Relaxed structures from a DFT study of these cases:
- the reaction O-H* + Hf(NMe2)4 → O-Hf(NMe2)3* + HNMe2 (Hf(NMe2)4 = tetrakis(dimethylamido)hafnium) on methylated amorphous SiO2 (a model of SiOCH), with 2.8 Si-CH3 and 1.4 OH per nm²
- tetrakis(dimethylamido)hafnium adsorbed on methylated amorphous SiO2 (a model of SiOCH), with 2.8 Si-CH3 and 1.4 OH per nm²

They can include metastable forms and reference structures, such as a clean host or a free molecule. Learned potentials proposed many of the starting structures, and made any amorphous part.

A slab (C10H37HfN3O56Si29), relaxed in r2SCAN+rVV10 with the first 34 atoms held:
136
Lattice="12.0481 0 0 -0.1842 12.0409 0 0 0 32.5" pbc="T T F"
H 6.495 8.504 6
H 1.397 2.37 6.221
H 5.891 4.253 6.189
H 11.44 11.547 6.236
O 0.269 11.59 6.618
O 0.771 2.226 6.933
O 8.161 3.645 7.092
H 10.634 4.226 7.212
Si 6.606 3.958 7.436
Si 6.571 8.685 7.449
Si 0.771 0.764 7.654
O 7.192 10.182 7.744
H 2.94 4.14 7.884
Si 9.444 3.98 8.027
O 5.941 2.668 8.148
O 7.549 7.546 8.092
O 5.076 8.57 8.086
O 2.237 0.405 8.21
O 6.488 5.182 8.481
O 9.145 0.083 8.704
O 11.695 0.874 8.784
O 9.067 5.368 8.81
O 3.884 10.753 8.875
O 9.703 2.679 8.951
Si 7.654 6.183 8.968
Si 7.948 10.878 9
Si 3.326 0.06 9.346
Si 10.2 1.178 9.301
Si 4.285 9.267 9.312
O 8.806 9.659 9.647
O 2.968 8.441 9.835
O 6.863 11.426 10.101
O 5.329 9.28 10.562
O 2.308 11.819 10.685
Si 3.017 4.299 9.33
O 3.017 5.894 9.464
O 4.472 1.164 9.662
Si 5.367 2.514 9.67
O 4.384 3.745 9.99
O 1.804 3.603 10.151
O 7.306 6.463 10.516
Si 2.851 7.022 10.578
O 6.534 2.625 10.811
O 10.323 1.087 10.903
Si 9.202 9.481 11.213
O 1.408 6.786 11.284
O 11.724 3.262 11.532
O 10.678 10.029 11.485
O 4.135 7.032 11.583
Si 1.295 3.315 11.664
O 9.019 7.967 11.719
Si 7.093 11.467 11.714
Si 10.464 2.336 11.925
O 9.036 3.159 11.864
Si 4.968 8.401 11.917
Si 7.578 2.412 12.038
Si 7.674 7.091 11.952
Si 2.002 0.294 12.132
O 7.933 0.847 12.065
O 8.173 10.349 12.096
O 1.964 1.929 12.213
O 0.314 11.832 12.335
O 6.407 7.964 12.518
O 1.68 4.571 12.649
Si 1.155 6.121 12.748
O 5.861 11.265 12.74
Si 11.423 10.614 12.794
O 3.973 9.249 12.865
O 8.001 5.963 13.036
O 0.262 9.362 13.303
O 2.736 11.618 13.262
O 10.758 1.83 13.413
O 11.694 6.13 13.35
O 7.072 2.758 13.54
O 1.928 7.173 13.734
H 9.215 3.88 13.762
O 10.393 11.255 13.883
Si 3.353 10.28 13.955
Si 1.132 8.477 14.346
Si 5.968 11.243 14.404
Si 10.339 0.718 14.519
O 9.159 4.279 14.641
Si 8.497 5.774 14.578
H 7.078 9.115 14.691
H 8.282 10.396 14.726
O 8.781 1.023 14.845
O 6.227 0.724 14.928
Si 7.381 1.863 14.91
Si 11.299 6.476 14.931
O 2.264 9.497 14.88
O 4.533 10.711 14.945
H 3.25 1.751 15.04
O 9.709 6.808 14.956
C 7.278 10.128 15.044
H 1.711 2.586 15.292
H 6.226 5.472 15.435
O 0.066 7.842 15.387
H 11.436 4.15 15.716
C 7.096 6.059 15.73
H 6.815 7.114 15.702
O 11.242 0.89 15.814
C 2.628 2.253 15.794
C 11.822 5.113 16.05
H 3.168 3.155 16.122
H 0.865 5.064 16.101
H 7.239 10.126 16.136
C 7.208 2.772 16.495
H 6.287 3.354 16.522
H 8.051 3.422 16.709
H 0.474 10.482 16.664
H 4.168 0.341 16.832
H 7.351 5.812 16.761
N 2.325 1.374 16.911
H 11.457 5.293 17.063
H 7.137 2.016 17.282
Hf 0.39 1.05 17.388
C 3.526 0.87 17.546
H 11.429 9.591 17.726
C 0.28 10.224 17.714
H 4.12 1.691 17.978
H 1.131 9.613 18.046
H 9.884 1.953 18.268
H 3.266 0.182 18.353
H 10.088 3.693 18.502
N 0.122 11.425 18.515
N 11.874 2.554 18.613
C 10.449 2.706 18.831
H 1.663 3.409 19.125
H 0.317 4.561 19.073
C 0.601 3.532 19.341
H 10.182 2.592 19.892
C -0.14 11.144 19.904
H 10.998 10.539 20.033
H 0.457 3.432 20.427
H 0.687 10.583 20.365
H 11.964 0.033 20.459

A slab (C10H37HfN3O56Si29), relaxed in r2SCAN+rVV10 with the first 34 atoms held:
136
Lattice="12.0481 0 0 -0.1842 12.0409 0 0 0 32.5" pbc="T T F"
H 6.495 8.504 6
H 1.397 2.37 6.221
H 5.891 4.253 6.189
H 11.44 11.547 6.236
O 0.269 11.59 6.618
O 0.771 2.226 6.933
O 8.161 3.645 7.092
H 10.634 4.226 7.212
Si 6.606 3.958 7.436
Si 6.571 8.685 7.449
Si 0.771 0.764 7.654
O 7.192 10.182 7.744
H 2.94 4.14 7.884
Si 9.444 3.98 8.027
O 5.941 2.668 8.148
O 7.549 7.546 8.092
O 5.076 8.57 8.086
O 2.237 0.405 8.21
O 6.488 5.182 8.481
O 9.145 0.083 8.704
O 11.695 0.874 8.784
O 9.067 5.368 8.81
O 3.884 10.753 8.875
O 9.703 2.679 8.951
Si 7.654 6.183 8.968
Si 7.948 10.878 9
Si 3.326 0.06 9.346
Si 10.2 1.178 9.301
Si 4.285 9.267 9.312
O 8.806 9.659 9.647
O 2.968 8.441 9.835
O 6.863 11.426 10.101
O 5.329 9.28 10.562
O 2.308 11.819 10.685
Si 3.017 4.3 9.33
O 3.018 5.895 9.464
O 4.472 1.164 9.662
Si 5.367 2.514 9.67
O 4.384 3.745 9.99
O 1.803 3.604 10.151
O 7.305 6.463 10.516
Si 2.851 7.022 10.578
O 6.534 2.625 10.811
O 10.322 1.087 10.903
Si 9.202 9.482 11.213
O 1.408 6.786 11.284
O 11.724 3.263 11.53
O 10.679 10.029 11.485
O 4.134 7.032 11.584
Si 1.294 3.316 11.663
O 9.018 7.967 11.719
Si 7.093 11.467 11.714
Si 10.463 2.336 11.924
O 9.036 3.159 11.863
Si 4.968 8.402 11.918
Si 7.578 2.413 12.038
Si 7.674 7.091 11.952
Si 2.002 0.294 12.131
O 7.932 0.847 12.066
O 8.173 10.349 12.096
O 1.964 1.929 12.212
O 0.313 11.833 12.335
O 6.407 7.964 12.518
O 1.679 4.571 12.649
Si 1.155 6.121 12.749
O 5.861 11.264 12.739
Si 11.423 10.615 12.794
O 3.973 9.249 12.865
O 8 5.963 13.036
O 0.261 9.363 13.305
O 2.735 11.619 13.262
O 10.757 1.832 13.413
O 11.694 6.131 13.35
O 7.073 2.76 13.54
O 1.927 7.174 13.734
H 9.216 3.881 13.764
O 10.392 11.257 13.883
Si 3.353 10.28 13.955
Si 1.131 8.478 14.347
Si 5.969 11.243 14.403
Si 10.34 0.72 14.519
O 9.158 4.28 14.642
Si 8.496 5.775 14.577
H 7.082 9.115 14.69
H 8.283 10.399 14.728
O 8.783 1.026 14.848
O 6.228 0.723 14.924
Si 7.381 1.864 14.909
Si 11.298 6.478 14.931
O 2.264 9.497 14.881
O 4.533 10.712 14.945
H 3.235 1.791 14.998
O 9.708 6.811 14.954
C 7.279 10.129 15.043
H 1.691 2.609 15.269
H 6.226 5.473 15.437
O 0.066 7.842 15.388
H 11.441 4.149 15.703
C 7.096 6.06 15.732
H 6.816 7.115 15.706
O 11.246 0.891 15.813
C 2.618 2.287 15.759
C 11.817 5.112 16.048
H 3.152 3.196 16.078
H 0.859 5.069 16.114
H 7.239 10.127 16.136
C 7.203 2.771 16.495
H 6.276 3.346 16.522
H 8.041 3.428 16.708
H 0.397 10.467 16.653
H 4.195 0.401 16.792
H 7.353 5.811 16.762
N 2.338 1.408 16.882
H 11.436 5.281 17.058
H 7.138 2.015 17.282
Hf 0.41 1.065 17.373
C 3.552 0.925 17.509
C 0.267 10.228 17.716
H 11.414 9.604 17.793
H 4.138 1.758 17.928
H 1.132 9.615 18.008
H 3.31 0.239 18.322
H 9.917 1.928 18.299
H 10.094 3.672 18.524
N 0.167 11.442 18.507
N 11.902 2.566 18.606
C 10.479 2.693 18.849
H 1.687 3.448 19.085
H 0.321 4.578 19.064
C 0.627 3.553 19.322
H 10.234 2.578 19.915
C -0.031 11.183 19.911
H 11.106 10.593 20.092
H 0.81 10.616 20.338
H 0.506 3.447 20.41
H 0.065 0.081 20.46

A slab (C12H44HfN4O56Si29), relaxed in r2SCAN+rVV10 with the first 34 atoms held:
146
Lattice="12.0481 0 0 -0.1842 12.0409 0 0 0 32.5" pbc="T T F"
H 6.495 8.504 6
H 1.397 2.37 6.221
H 5.891 4.253 6.189
H 11.44 11.547 6.236
O 0.269 11.59 6.618
O 0.771 2.226 6.933
O 8.161 3.645 7.092
H 10.634 4.226 7.212
Si 6.606 3.958 7.436
Si 6.571 8.685 7.449
Si 0.771 0.764 7.654
O 7.192 10.182 7.744
H 2.94 4.14 7.884
Si 9.444 3.98 8.027
O 5.941 2.668 8.148
O 7.549 7.546 8.092
O 5.076 8.57 8.086
O 2.237 0.405 8.21
O 6.488 5.182 8.481
O 9.145 0.083 8.704
O 11.695 0.874 8.784
O 9.067 5.368 8.81
O 3.884 10.753 8.875
O 9.703 2.679 8.951
Si 7.654 6.183 8.968
Si 7.948 10.878 9
Si 3.326 0.06 9.346
Si 10.2 1.178 9.301
Si 4.285 9.267 9.312
O 8.806 9.659 9.647
O 2.968 8.441 9.835
O 6.863 11.426 10.101
O 5.329 9.28 10.562
O 2.308 11.819 10.685
Si 3.002 4.293 9.333
O 3.016 5.89 9.464
O 4.473 1.159 9.659
Si 5.362 2.512 9.67
O 4.366 3.733 9.992
O 1.777 3.611 10.159
O 7.323 6.453 10.522
Si 2.85 7.021 10.573
O 6.516 2.616 10.821
O 10.305 1.063 10.896
Si 9.199 9.501 11.22
O 1.401 6.787 11.269
O 10.659 10.075 11.525
O 11.714 3.199 11.598
O 4.129 7.033 11.584
Si 1.279 3.311 11.674
O 9.03 7.981 11.72
Si 7.085 11.48 11.712
O 9.021 3.162 11.812
Si 4.978 8.394 11.916
Si 10.416 2.287 11.953
Si 7.575 2.422 12.041
Si 7.699 7.085 11.952
Si 2.01 0.303 12.129
O 7.916 0.851 12.1
O 8.152 10.35 12.099
O 1.991 1.942 12.23
O 0.314 11.878 12.345
O 6.415 7.939 12.509
O 1.654 4.58 12.653
Si 1.144 6.137 12.736
O 5.838 11.276 12.721
Si 11.412 10.674 12.825
O 4.006 9.242 12.89
O 8.057 5.973 13.048
O 11.684 6.161 13.342
O 0.265 9.415 13.321
O 2.741 11.613 13.251
O 10.574 1.76 13.429
O 7.088 2.789 13.545
O 1.92 7.2 13.71
H 9.247 3.836 13.908
O 10.43 11.314 13.947
Si 3.375 10.29 13.957
Si 1.14 8.508 14.337
H 7.142 9.115 14.396
Si 5.987 11.239 14.379
Si 8.51 5.803 14.604
O 9.131 4.295 14.749
Si 10.397 0.719 14.77
H 0.24 2.062 14.753
H 8.284 10.394 14.781
O 6.353 0.694 14.92
Si 7.39 1.943 14.948
Si 11.331 6.495 14.934
O 2.284 9.509 14.884
C 7.264 10.047 14.947
O 4.541 10.76 14.948
O 9.741 6.811 15.002
H 2.309 1.31 15.113
O 8.871 1.28 15.088
O 11.859 1.454 15.364
H 2.967 2.931 15.414
H 6.223 5.562 15.449
O 0.089 7.864 15.389
H 6.813 7.217 15.593
C 7.09 6.168 15.71
H 11.422 4.192 15.779
H 0.964 4.978 15.834
C 2.768 1.946 15.871
C 11.941 5.123 16.001
H 7.115 9.839 16.008
H 10.383 9.886 15.976
H -0.079 10.664 16.012
H 3.746 1.498 16.104
H 5.89 3.306 16.294
C 6.888 2.889 16.445
C 10.997 10.615 16.512
N 10.364 11.953 16.541
H 7.564 3.689 16.725
H 7.327 6.004 16.762
N 1.936 2.047 17.048
H 8.407 11.217 16.964
H 9.768 2.952 17.126
H 11.808 5.347 17.061
H 6.818 2.182 17.275
C 9.167 11.871 17.396
H 8.91 0.813 17.539
Hf 0.1 1.278 17.52
H 11.167 10.254 17.528
H 2.864 3.81 17.77
H 2.463 11.616 17.948
C 2.616 2.786 18.093
C 9.939 3.217 18.176
H 10.028 4.313 18.214
H 3.558 2.297 18.386
H 9.441 11.466 18.375
H 1.631 10.143 18.477
N 11.113 2.556 18.705
H 9.033 2.943 18.737
C 1.834 11.195 18.735
N 0.614 11.963 18.876
H 1.994 2.868 18.989
H 2.412 11.191 19.671
H 11.54 10.41 19.805
C 11.851 11.456 19.963
H 11.132 0.017 20.092
C 11.39 2.949 20.068
H 11.622 4.022 20.146
H 0.191 2.389 20.464
H 10.526 2.756 20.722
H 0.356 11.481 20.914
